Relaxed structures from a DFT study of an O vacancy near the interface of HfO2/SiO2 on Si(001)

They can include metastable forms and reference structures, such as a clean host or a free molecule. Learned potentials proposed many of the starting structures, and made any amorphous part.

A periodic cell (H4Hf33O129Si122, charge +2), relaxed in HSE06:
288
Lattice="10.8885 0 0 0 10.8885 0 1.0762 -0.3654 37.9438" pbc="T T T"
O 2.869 2.726 0.131
O 8.337 8.109 0.199
Si 4.044 3.852 0.269
Si 9.476 9.265 0.26
Si 1.612 1.728 0.409
Si 2.025 7.059 0.365
Si 4.122 9.392 0.405
Si 7.221 6.97 0.495
Si 7.528 1.802 0.563
Si 9.199 3.579 0.602
Si 0.266 8.158 1.534
Si 2.852 0.058 1.604
Si 5.693 2.793 1.64
Si 8.507 0.026 1.704
Si 3.053 5.471 1.702
Si 5.654 8.205 1.73
Si 0.126 2.773 1.841
Si 8.335 5.391 1.793
Si 4.295 1.39 2.96
Si 9.812 6.807 2.985
Si 1.553 9.545 2.988
Si 7.057 9.585 3.033
Si 6.948 4.115 3.145
Si 1.587 4.172 3.055
Si 4.367 6.814 3.112
Si 9.808 1.306 3.18
Si 5.659 0.049 4.366
Si 8.377 2.725 4.421
Si 2.963 2.759 4.359
Si 0.246 5.51 4.425
Si 2.942 8.208 4.367
Si 8.435 8.186 4.351
Si 0.288 -0.032 4.482
Si 5.676 5.488 4.519
Si 4.315 9.566 5.742
Si 1.638 1.4 5.77
Si 7.008 1.387 5.764
Si 4.289 4.1 5.786
Si 9.762 4.116 5.755
Si 1.6 6.87 5.765
Si 7.091 6.861 5.786
Si 9.764 9.519 5.779
Si 8.394 0.028 7.089
Si 2.992 0.053 7.136
Si 0.246 2.758 7.111
Si 5.686 2.766 7.131
Si 2.946 5.493 7.107
Si 8.431 5.482 7.145
Si 0.242 8.189 7.148
Si 5.697 8.22 7.113
Si 4.35 1.422 8.505
Si 9.744 1.396 8.452
Si 1.593 4.149 8.468
Si 7.058 4.118 8.498
Si 4.337 6.826 8.455
Si 9.781 6.84 8.523
Si 1.608 9.572 8.473
Si 7.061 9.584 8.479
Si 11.087 0.026 9.801
Si 5.744 0.078 9.842
Si 2.987 2.83 9.817
Si 5.691 5.481 9.842
Si 2.996 8.207 9.799
Si 8.424 2.755 9.862
Si 11.139 5.475 9.871
Si 8.405 8.222 9.852
Si 1.573 1.437 11.053
Si 4.4 9.556 11.125
Si 9.776 4.117 11.239
Si 1.633 6.87 11.176
Si 7.04 6.856 11.191
Si 9.746 9.591 11.242
Si 7.068 1.427 11.274
Si 4.348 4.148 11.251
Si 2.978 0.088 12.291
Si 11.214 2.739 12.532
Si 11.122 8.189 12.538
Si 5.681 2.762 12.648
Si 8.385 5.502 12.551
Si 3.011 5.589 12.57
Si 5.744 8.258 12.572
Si 8.391 0.03 12.674
Si 1.744 9.605 13.69
Si 4.266 1.234 13.829
Si 1.707 4.132 13.842
Si 9.788 6.834 13.921
Si 9.782 1.47 13.973
Si 7.007 4.21 13.988
Si 4.305 7.014 13.968
Si 7.062 9.55 14.105
Si 11.28 0.011 15.021
Si 3.122 2.764 15.144
Si 10.97 5.215 15.124
Si 3.344 8.814 15.205
Si 5.151 10.428 15.2
Si 8.643 3.089 15.253
Si 5.901 5.919 15.25
Si 8.303 7.942 15.4
O 9.821 4.15 15.696
O 7.121 6.882 15.718
O 4.505 3.304 15.868
H 0.803 5.856 16.245
O 2.113 2.406 16.404
H 5.394 0.038 16.583
O 7.932 2.396 16.552
O 0.505 10.47 16.566
O 5.164 5.643 16.692
O 2.529 8.697 16.66
O 8.953 8.26 16.887
Si 4.785 4.174 17.216
Si 1.381 9.435 17.54
Si 2.1 3.155 17.865
O 6.086 3.639 18.023
O 0.64 3.829 18.042
O 3.345 4.214 17.973
O 9.966 6.043 17.965
Si 7.522 2.86 18.056
Si 9.775 7.638 18.148
O 11.22 8.38 18.163
O 8.808 3.736 18.534
Si 10.202 4.578 18.631
O 2.076 10.307 18.697
O 2.513 2.037 18.931
O 7.251 1.588 18.996
O 8.986 7.867 19.575
Si 1.991 0.717 19.676
O 11.31 1.04 19.93
O 6.518 10.104 20.012
O 10.515 4.791 20.19
Si 7.339 0.612 20.278
O 8.929 0.32 20.5
O 2.819 0.503 21.025
Si 10.246 0.992 21.111
Si 9.115 7.991 21.183
O 5.033 4.115 21.345
O 7.729 4.257 21.333
Hf 5.876 8.748 21.274
O 6.329 6.554 21.365
O 3.02 5.741 21.607
O 6.868 1.253 21.672
Si 6.356 4.964 21.687
O 4.036 8.17 21.734
O 10.241 8.948 21.659
O 10.018 2.417 21.925
Hf 9.667 4.454 21.866
O 9.192 6.562 22.009
O 7.751 8.523 22.032
Si 3.647 4.355 22.132
O 1.442 7.737 22.142
O 2.659 3.108 22.214
Si 2.895 7.191 22.311
O 10.873 0.25 22.411
O 5.315 10.213 22.595
Hf 3.083 1.023 22.915
O 11.186 4.794 23.213
Hf 11.491 9.235 23.168
O 6.365 5.055 23.395
Hf 7.598 6.829 23.404
O 2.518 9.927 23.374
Hf 6.457 0.829 23.56
O 4.826 1.961 23.64
O 1.494 1.765 23.815
O 3.717 4.641 23.771
Hf 10.361 1.515 24.014
O 8.326 1.983 23.996
O 8.729 4.968 24.012
O 3.286 7.22 23.986
O 5.8 7.619 23.976
Hf 1.772 3.786 24.228
Hf 4.365 9.201 24.159
O 11.428 7.791 24.676
Hf 10.391 6.006 24.8
O 8.768 7.534 24.816
O 10.567 10.577 24.782
Hf 4.942 5.9 24.882
O 6.166 10.098 24.907
Hf 7.476 3.587 24.962
O 3.683 0.346 25.117
O 10.931 3.081 25.301
O 1.347 5.463 25.502
O 6.528 1.62 25.585
O 5.574 4.022 25.636
Hf 4.547 2.198 25.931
O 2.687 2.989 25.903
Hf 2.109 7.315 25.987
O 3.66 8.736 26.042
O 6.728 6.156 26.113
O 3.754 6.008 26.45
O 8.555 9.726 26.573
O 9.745 5.98 26.651
O 7.951 3.681 26.843
Hf 8.263 7.573 26.826
Hf 10.462 10.411 26.827
Hf 6.732 10.574 26.781
O 1.422 0.752 26.881
O 1.21 9.084 26.888
Hf 2.957 10.42 26.939
O 9.901 1.444 27.039
Hf 0.9 2.683 27.195
O 4.727 0.653 27.39
O 6.462 8.696 27.555
Hf 6.465 4.833 27.766
O 5.021 3.261 27.976
O 1.915 6.903 28.055
O 9.885 7.896 28.09
O 7.295 1.032 28.205
O 10.344 3.897 28.218
O 2.27 3.736 28.321
Hf 8.832 2.46 28.389
Hf 3.256 5.488 28.468
O 7.913 6.122 28.481
Hf 9.865 5.817 28.803
O 5.173 6.225 28.777
O 2.712 9.678 28.894
O 10.571 10.306 28.892
Hf 11.654 8.487 29.006
Hf 5.622 1.725 29.204
O 0.888 1.85 29.353
O 7.232 3.441 29.364
Hf 5.741 8.202 29.395
O 5.42 10.389 29.677
O 3.721 1.451 29.862
O 11.056 6.872 30.104
Hf 2.342 2.911 30.221
O 9.235 1.871 30.268
O 2.954 5.032 30.358
O 7.337 8.114 30.391
Hf 3.608 10.307 30.523
Hf 10.862 0.463 30.608
O 9.489 4.649 30.748
O 4.363 8.385 30.848
O 11.719 9.323 30.899
O 5.799 2.499 31.206
Hf 7.871 3.225 31.394
O 1.926 0.821 31.59
O 1.026 3.684 31.616
Si 10.543 4.474 31.958
Si 7.685 8.362 31.953
O 3.454 3.322 32.089
O 7.046 4.906 32.09
O 2.376 7.166 32.248
O 9.146 7.803 32.196
Hf 11.135 7.825 32.175
O 9.839 0.1 32.281
O 7.448 9.916 32.292
Si 4.802 2.558 32.508
Hf 2.489 5.148 32.469
O 7.747 1.673 32.594
O 11.211 5.775 32.623
O 3.195 9.798 32.656
O 4.249 1.06 32.837
O 6.473 7.563 32.778
Si 8.361 0.226 32.92
Si 2.733 0.436 32.98
O 4.71 5.912 32.956
Hf 4.037 7.906 32.967
O 9.746 3.552 33.056
Si 6.358 5.908 33.12
O 5.418 3.264 33.834
O 11.166 8.692 33.937
O 1.926 0.742 34.302
O 2.419 5.192 34.416
O 8.209 0.045 34.536
O 7.175 5.811 34.521
Si 9.971 3.401 34.725
O 3.392 7.602 34.803
O 11.496 2.839 35.056
O 8.775 2.47 35.229
O 9.25 7.431 35.243
O 3.472 2.505 35.309
O 9.617 4.874 35.27
Si 1.947 1.917 35.439
Si 5.096 2.768 35.376
Si 2.426 6.441 35.446
Si 10.736 8.117 35.378
O 6.182 1.548 35.527
Si 8.478 6.029 35.485
Si 7.791 1.219 35.566
O 11.81 6.963 35.726
O 5.425 3.789 36.6
O 10.801 9.207 36.602
O 1.872 1.241 36.904
O 2.871 5.897 36.905
O 7.874 5.976 36.986
O 8.157 0.783 37.063
H 5.845 9.598 37.138
H 10.747 3.634 37.21
O 4.115 7.895 37.873

A periodic cell (H4Hf33O129Si122), relaxed in HSE06:
288
Lattice="10.8885 0 0 0 10.8885 0 1.0762 -0.3654 37.9438" pbc="T T T"
O 2.875 2.716 0.165
O 8.343 8.103 0.22
Si 4.05 3.842 0.292
Si 9.482 9.26 0.265
Si 1.612 1.722 0.428
Si 2.027 7.054 0.371
Si 4.128 9.388 0.444
Si 7.219 6.969 0.506
Si 7.526 1.794 0.58
Si 9.196 3.57 0.632
Si 2.848 0.051 1.637
Si 0.267 8.147 1.55
Si 8.506 0.013 1.719
Si 5.693 2.779 1.669
Si 3.048 5.461 1.718
Si 8.325 5.384 1.814
Si 5.657 8.191 1.763
Si 0.124 2.758 1.867
Si 4.295 1.378 2.995
Si 9.81 6.794 3.007
Si 1.55 9.528 3.016
Si 1.586 4.157 3.079
Si 4.363 6.795 3.14
Si 7.061 9.571 3.061
Si 9.805 1.288 3.204
Si 6.947 4.102 3.176
Si 5.658 0.028 4.398
Si 2.955 2.743 4.392
Si 2.939 8.187 4.4
Si 8.434 8.167 4.383
Si 8.376 2.705 4.452
Si 0.241 5.49 4.45
Si 0.281 10.836 4.511
Si 5.668 5.466 4.554
Si 1.635 1.375 5.805
Si 7.01 1.363 5.799
Si 4.277 4.08 5.826
Si 9.763 4.092 5.787
Si 1.595 6.845 5.798
Si 7.088 6.839 5.821
Si 4.315 9.543 5.778
Si 9.763 9.497 5.816
Si 8.392 0 7.134
Si 0.246 2.735 7.15
Si 2.985 0.022 7.176
Si 5.669 2.729 7.161
Si 2.938 5.476 7.156
Si 8.427 5.453 7.18
Si 0.238 8.16 7.183
Si 5.695 8.197 7.156
Si 9.749 1.368 8.493
Si 1.591 4.121 8.519
Si 7.034 4.087 8.517
Si 4.329 6.813 8.51
Si 1.607 9.531 8.516
Si 7.06 9.553 8.53
Si 4.349 1.379 8.552
Si 9.779 6.81 8.563
Si 11.095 -0.013 9.84
Si 5.731 0.029 9.907
Si 8.385 2.717 9.873
Si 2.995 2.795 9.86
Si 5.684 5.452 9.881
Si 11.133 5.451 9.923
Si 2.993 8.188 9.877
Si 8.401 8.18 9.902
Si 1.601 1.386 11.087
Si 9.711 4.091 11.233
Si 1.638 6.831 11.247
Si 4.396 9.528 11.238
Si 7.066 1.38 11.319
Si 4.359 4.116 11.303
Si 7.022 6.817 11.251
Si 9.747 9.548 11.279
Si 3.011 0.099 12.418
Si 11.108 2.663 12.452
Si 3.021 5.53 12.648
Si 8.355 5.464 12.62
Si 11.159 8.194 12.589
Si 8.379 -0.022 12.709
Si 5.721 2.755 12.703
Si 5.721 8.165 12.683
Si 1.58 4.047 13.73
Si 1.713 9.63 13.766
Si 9.833 1.34 13.947
Si 9.782 6.828 13.927
Si 4.318 1.324 13.951
Si 7.024 4.151 14.119
Si 4.308 6.904 14.14
Si 7.055 9.498 14.163
Si 2.683 2.543 15.104
Si 10.98 5.196 15.071
Si 0.616 0.218 15.187
Si 8.77 2.983 15.206
Si 3.327 8.79 15.231
Si 5.144 10.41 15.246
Si 5.899 5.802 15.5
Si 8.319 7.881 15.454
O 1.617 1.425 15.644
O 9.887 4.102 15.675
O 7.14 6.814 15.773
H 0.879 5.824 16.153
O 3.146 3.372 16.43
O 8.245 2.205 16.544
H 5.42 -0.051 16.648
O 11.255 10.268 16.578
O 2.547 8.676 16.7
O 9.01 8.123 16.931
O 5.3 5.607 17.018
Si 1.343 9.386 17.543
O 6.673 3.708 17.942
Si 7.974 2.756 18.038
Si 2.699 3.431 17.985
O 10.108 5.931 17.994
O 1.19 4.058 18.116
Si 9.864 7.523 18.18
O 11.295 8.268 18.24
Si 5.478 4.723 18.382
O 9.369 3.455 18.514
O 2.728 1.939 18.58
O 3.942 4.219 18.697
Si 10.605 4.528 18.664
O 2.025 10.295 18.691
O 7.475 1.562 18.983
Si 2.102 0.797 19.516
O 9.048 7.761 19.588
O 0.588 1.288 19.868
O 6.656 10.097 19.935
Si 7.543 0.551 20.23
O 10.764 4.781 20.237
O 9.141 0.254 20.386
Si 6.295 5.131 20.608
O 2.952 0.614 20.867
Si 10.394 1.036 21.013
O 7.771 4.563 21.004
O 6.277 6.661 21.215
Si 9.165 7.98 21.188
Hf 5.939 8.803 21.228
O 5.238 4.17 21.435
O 7.096 1.18 21.637
O 3.201 5.773 21.643
O 10.272 8.968 21.646
Hf 9.661 4.454 21.776
O 4.095 8.25 21.839
O 9.998 2.41 21.852
O 9.287 6.564 22.02
O 7.779 8.502 21.969
O 1.505 7.727 22.116
O 2.808 3.165 22.167
Si 3.845 4.387 22.179
O 11.041 0.294 22.301
Si 2.965 7.206 22.335
O 5.382 10.262 22.544
Hf 3.109 1.057 22.781
O 11.222 4.794 23.12
Hf 0.66 9.254 23.115
Hf 7.51 6.602 23.209
O 2.562 9.97 23.266
Hf 6.543 0.839 23.51
O 4.869 1.952 23.556
O 1.546 1.834 23.712
O 3.791 4.624 23.832
O 6.418 5.009 23.794
Hf 10.401 1.557 23.916
O 8.802 4.843 23.87
O 5.827 7.587 23.93
O 8.37 1.984 23.985
O 3.295 7.229 24.008
Hf 4.402 9.194 24.078
Hf 1.798 3.844 24.157
O 11.393 7.839 24.632
Hf 10.362 6.037 24.667
O 8.624 7.393 24.702
O 10.602 10.629 24.707
O 6.176 10.142 24.872
O 3.675 0.353 25.04
Hf 7.458 3.608 24.982
Hf 5.002 5.93 24.961
O 10.96 3.066 25.243
O 1.315 5.5 25.417
O 6.538 1.674 25.51
Hf 4.501 2.199 25.698
O 2.675 3.018 25.874
O 5.547 4.018 25.904
Hf 2.105 7.32 25.975
O 3.669 8.778 25.983
O 6.631 6.291 26.31
O 3.702 6.03 26.474
O 9.726 6.005 26.549
O 8.573 9.761 26.473
Hf 6.793 -0.241 26.73
Hf 8.255 7.574 26.724
O 1.424 0.775 26.838
O 1.246 9.126 26.84
Hf 10.49 10.431 26.765
O 7.943 3.761 26.878
Hf 2.987 10.47 26.88
O 9.896 1.456 27.035
Hf 0.902 2.713 27.141
O 4.656 0.896 27.328
O 6.473 8.834 27.546
Hf 6.468 4.922 27.869
O 1.894 6.901 28.035
O 9.945 7.934 27.971
O 7.226 1.143 28.161
O 10.347 3.927 28.173
O 2.205 3.792 28.303
Hf 8.834 2.508 28.358
O 4.876 3.676 28.442
Hf 3.336 5.479 28.467
O 7.988 6.183 28.507
Hf 9.921 5.875 28.704
O 5.178 6.403 28.821
O 2.745 9.714 28.843
O 10.588 10.328 28.847
Hf 11.685 8.516 28.948
Hf 5.563 1.878 29.19
O 0.895 1.875 29.346
O 7.265 3.477 29.39
Hf 5.743 8.34 29.376
O 5.369 10.491 29.636
O 3.698 1.511 29.886
O 11.02 6.95 30.082
O 9.236 1.871 30.241
Hf 2.331 2.982 30.189
O 2.867 5.115 30.356
O 7.349 8.225 30.371
Hf 3.567 10.367 30.503
Hf 10.864 0.491 30.56
O 9.52 4.64 30.756
O 4.389 8.49 30.881
O 0.892 9.363 30.857
O 5.834 2.493 31.233
Hf 7.904 3.249 31.381
O 1.916 0.853 31.597
O 1.051 3.693 31.656
Si 7.698 8.421 31.934
O 3.502 3.403 32.045
Si 10.568 4.498 31.965
O 7.061 4.925 32.095
Hf 11.147 7.873 32.124
O 2.389 7.22 32.246
O 9.16 7.863 32.181
O 9.865 0.103 32.26
O 7.453 9.964 32.322
Hf 2.505 5.196 32.448
Si 4.812 2.602 32.505
O 7.812 1.721 32.623
O 11.231 5.823 32.592
O 3.191 9.848 32.684
O 6.502 7.598 32.758
Si 8.402 0.26 32.921
O 4.224 1.129 32.872
O 4.727 5.964 32.948
Hf 4.047 7.964 32.949
Si 2.719 0.48 32.984
O 9.786 3.599 33.096
Si 6.375 5.95 33.102
O 5.416 3.301 33.848
O 11.174 8.705 33.925
O 1.913 0.786 34.314
O 2.434 5.225 34.41
O 8.266 0.081 34.545
O 7.185 5.851 34.517
Si 9.993 3.442 34.751
O 3.412 7.638 34.807
O 11.514 2.882 35.109
O 3.487 2.521 35.346
O 8.801 2.508 35.27
O 9.627 4.909 35.307
O 9.258 7.46 35.256
Si 5.11 2.783 35.38
Si 2.447 6.472 35.434
Si 10.752 8.135 35.364
O 6.208 1.57 35.519
Si 1.957 1.943 35.46
Si 8.48 6.061 35.489
Si 7.82 1.247 35.568
O 11.829 6.991 35.73
O 5.438 3.782 36.629
O 10.805 9.212 36.611
O 1.881 1.247 36.922
O 2.884 5.917 36.9
O 7.863 6.004 36.99
O 8.159 0.797 37.072
H 10.748 3.628 37.244
H 5.856 9.6 37.183
O 4.123 7.894 37.906

A periodic cell (H4Hf33O129Si122), relaxed in HSE06:
288
Lattice="10.8885 0 0 0 10.8885 0 1.0762 -0.3654 37.9438" pbc="T T T"
O 2.887 2.704 0.17
O 8.353 8.092 0.224
Si 4.061 3.832 0.295
Si 9.492 9.249 0.267
Si 1.623 1.711 0.434
Si 2.037 7.043 0.373
Si 4.139 9.377 0.445
Si 7.229 6.959 0.51
Si 7.537 1.784 0.583
Si 9.208 3.56 0.635
Si 2.861 0.04 1.639
Si 0.279 8.138 1.552
Si 8.518 0.003 1.72
Si 5.706 2.77 1.672
Si 3.06 5.451 1.72
Si 8.338 5.373 1.816
Si 5.669 8.182 1.765
Si 0.136 2.748 1.871
Si 4.309 1.367 2.997
Si 9.823 6.783 3.009
Si 1.565 9.516 3.018
Si 1.6 4.147 3.081
Si 4.377 6.784 3.141
Si 7.075 9.561 3.063
Si 9.819 1.276 3.205
Si 6.961 4.091 3.178
Si 5.673 0.017 4.4
Si 2.969 2.732 4.393
Si 2.954 8.176 4.401
Si 8.448 8.157 4.385
Si 8.391 2.693 4.453
Si 0.256 5.48 4.452
Si 0.296 10.826 4.511
Si 5.683 5.456 4.555
Si 1.65 1.363 5.805
Si 7.027 1.351 5.8
Si 4.292 4.069 5.826
Si 9.779 4.08 5.788
Si 1.612 6.833 5.799
Si 7.103 6.827 5.822
Si 4.331 9.531 5.779
Si 9.779 9.486 5.817
Si 8.409 -0.011 7.135
Si 3.002 0.011 7.175
Si 0.263 2.723 7.151
Si 5.686 2.72 7.158
Si 8.443 5.441 7.179
Si 2.956 5.465 7.158
Si 0.255 8.149 7.182
Si 5.711 8.185 7.157
Si 4.368 1.367 8.547
Si 9.766 1.356 8.496
Si 1.61 4.108 8.518
Si 7.05 4.075 8.516
Si 4.347 6.802 8.513
Si 1.625 9.518 8.514
Si 7.079 9.538 8.531
Si 9.796 6.797 8.559
Si 11.113 -0.029 9.84
Si 5.75 0.018 9.901
Si 8.4 2.706 9.874
Si 3.016 2.783 9.857
Si 5.706 5.441 9.883
Si 11.151 5.439 9.917
Si 3.01 8.178 9.879
Si 8.421 8.164 9.903
Si 1.624 1.37 11.079
Si 9.728 4.085 11.229
Si 1.652 6.818 11.245
Si 4.418 9.52 11.235
Si 7.083 1.364 11.317
Si 4.381 4.104 11.301
Si 7.046 6.803 11.258
Si 9.767 9.529 11.281
Si 3.032 0.089 12.417
Si 11.125 2.649 12.431
Si 3.04 5.52 12.638
Si 8.384 5.454 12.633
Si 11.175 8.175 12.599
Si 8.394 -0.044 12.706
Si 5.744 2.742 12.7
Si 5.745 8.161 12.68
Si 1.592 4.034 13.706
Si 1.74 9.611 13.761
Si 9.859 1.319 13.924
Si 4.338 1.316 13.95
Si 9.803 6.819 13.96
Si 7.057 4.125 14.12
Si 4.329 6.898 14.122
Si 7.08 9.481 14.176
Si 2.684 2.531 15.083
Si 11.009 5.17 15.074
Si 0.632 0.195 15.171
Si 8.81 2.948 15.203
Si 3.357 8.784 15.23
Si 5.169 10.405 15.244
Si 5.919 5.785 15.464
Si 8.334 7.867 15.5
O 1.629 1.407 15.627
O 9.923 4.068 15.681
O 7.156 6.79 15.788
H 0.928 5.776 16.155
O 3.107 3.386 16.404
O 8.33 2.136 16.545
H 5.437 -0.057 16.647
O 11.266 10.25 16.564
O 2.587 8.698 16.706
O 5.264 5.564 16.95
O 8.994 8.11 16.999
Si 1.36 9.382 17.535
O 6.674 3.667 17.775
Si 7.972 2.735 18
Si 2.693 3.41 17.966
O 10.123 5.913 17.96
O 1.182 4.029 18.157
Si 9.902 7.499 18.208
O 11.335 8.237 18.215
Si 5.489 4.657 18.287
O 2.741 1.905 18.526
O 9.327 3.472 18.541
O 3.959 4.17 18.662
Si 10.592 4.521 18.663
O 1.989 10.292 18.712
O 7.42 1.623 19.01
Si 2.103 0.81 19.507
O 9.203 7.696 19.683
O 0.615 1.371 19.865
O 6.704 10.123 19.926
Si 7.562 0.581 20.228
O 10.695 4.824 20.235
O 9.171 0.33 20.31
Si 6.166 5.361 20.439
O 5.774 6.934 20.432
O 2.967 0.628 20.848
Si 10.393 1.116 20.985
Hf 5.829 8.802 21.095
O 7.624 5.181 21.231
Si 9.154 7.925 21.28
O 5.181 4.443 21.395
O 7.134 1.182 21.654
O 3.01 5.836 21.664
O 9.939 2.479 21.816
Hf 9.653 4.527 21.812
O 7.594 8.156 21.844
O 4.025 8.312 21.939
O 9.964 9.115 21.883
O 2.833 3.198 22.133
Si 3.777 4.49 22.146
O 1.403 7.861 22.058
O 9.487 6.619 22.238
O 11.043 0.37 22.268
Si 2.841 7.282 22.345
O 5.309 10.314 22.528
Hf 3.125 1.069 22.765
O 11.202 4.758 23.101
Hf 11.471 9.336 23.148
Hf 7.516 6.505 23.25
O 2.509 10.028 23.294
Hf 6.513 0.822 23.508
O 4.87 1.982 23.567
O 1.558 1.867 23.689
O 3.765 4.682 23.807
O 6.403 4.936 23.85
Hf 10.396 1.606 23.903
O 8.796 4.804 23.9
O 5.779 7.486 23.873
O 8.365 1.972 23.998
O 3.18 7.276 24.009
Hf 4.371 9.187 24.034
Hf 1.81 3.857 24.16
Hf 10.349 6.071 24.637
O 11.354 7.881 24.639
O 10.592 -0.201 24.708
O 8.57 7.366 24.719
O 6.189 10.098 24.845
O 3.695 0.352 25.048
Hf 7.448 3.567 25.015
Hf 4.99 5.905 24.985
O 10.966 3.069 25.249
O 1.293 5.524 25.378
O 6.526 1.641 25.517
Hf 4.489 2.184 25.712
O 2.675 3.034 25.867
O 5.529 3.995 25.953
Hf 2.084 7.34 25.962
O 3.664 8.776 25.972
O 6.61 6.28 26.333
O 3.669 6.029 26.472
O 9.728 6.016 26.535
O 8.579 9.751 26.47
Hf 6.796 -0.256 26.71
Hf 8.243 7.559 26.744
O 1.431 0.777 26.839
O 1.235 9.132 26.843
Hf 10.488 10.442 26.77
O 7.934 3.75 26.905
Hf 2.99 10.46 26.88
O 9.899 1.461 27.048
Hf 0.897 2.71 27.146
O 4.645 0.891 27.345
O 6.469 8.831 27.552
Hf 6.454 4.907 27.895
O 1.874 6.901 28.034
O 9.933 7.927 27.987
O 7.224 1.126 28.157
O 10.342 3.921 28.176
O 2.201 3.794 28.3
Hf 8.829 2.498 28.375
O 4.866 3.669 28.487
Hf 3.32 5.489 28.47
O 7.989 6.168 28.513
Hf 9.925 5.87 28.701
O 5.165 6.403 28.825
O 2.745 9.701 28.843
O 10.586 10.329 28.848
Hf 11.677 8.511 28.95
Hf 5.561 1.857 29.203
O 0.898 1.874 29.354
O 7.263 3.46 29.407
Hf 5.735 8.341 29.383
O 5.362 10.484 29.653
O 3.693 1.499 29.899
O 11.017 6.942 30.088
Hf 2.338 2.983 30.186
O 9.236 1.859 30.255
O 2.85 5.119 30.358
O 7.342 8.217 30.375
Hf 3.553 10.356 30.51
Hf 10.867 0.487 30.568
O 9.521 4.625 30.762
O 4.382 8.481 30.888
O 0.894 9.356 30.858
O 5.839 2.47 31.246
Hf 7.904 3.238 31.395
O 1.912 0.84 31.608
O 1.056 3.68 31.661
Si 7.697 8.412 31.937
O 3.512 3.403 32.039
Si 10.572 4.484 31.969
O 7.06 4.915 32.102
Hf 11.147 7.861 32.125
O 9.159 7.854 32.182
O 9.869 0.09 32.267
O 2.388 7.213 32.255
O 7.455 9.955 32.326
Si 4.812 2.593 32.511
Hf 2.506 5.189 32.452
O 7.819 1.711 32.638
O 11.233 5.812 32.594
O 3.192 9.839 32.693
O 6.503 7.59 32.764
Si 8.406 0.248 32.929
O 4.217 1.126 32.887
Si 2.716 0.47 32.994
O 4.727 5.957 32.954
Hf 4.047 7.956 32.956
O 9.791 3.587 33.102
Si 6.375 5.942 33.109
O 5.417 3.293 33.854
O 11.176 8.692 33.927
O 1.911 0.774 34.325
O 2.435 5.215 34.414
O 7.186 5.842 34.523
O 8.271 0.066 34.553
Si 9.997 3.431 34.757
O 3.413 7.629 34.814
O 11.518 2.874 35.117
O 8.807 2.496 35.276
O 9.629 4.899 35.312
O 9.261 7.45 35.26
O 3.49 2.511 35.354
Si 5.114 2.773 35.385
Si 2.449 6.462 35.439
Si 10.755 8.124 35.367
O 6.213 1.56 35.523
Si 1.96 1.934 35.468
Si 8.483 6.051 35.493
Si 7.825 1.235 35.573
O 11.831 6.979 35.736
O 5.446 3.772 36.632
O 10.812 9.202 36.613
O 1.888 1.238 36.93
O 2.888 5.906 36.904
O 7.869 5.994 36.996
O 8.163 0.786 37.078
H 10.761 3.619 37.248
H 5.867 9.588 37.183
O 4.135 7.881 37.908
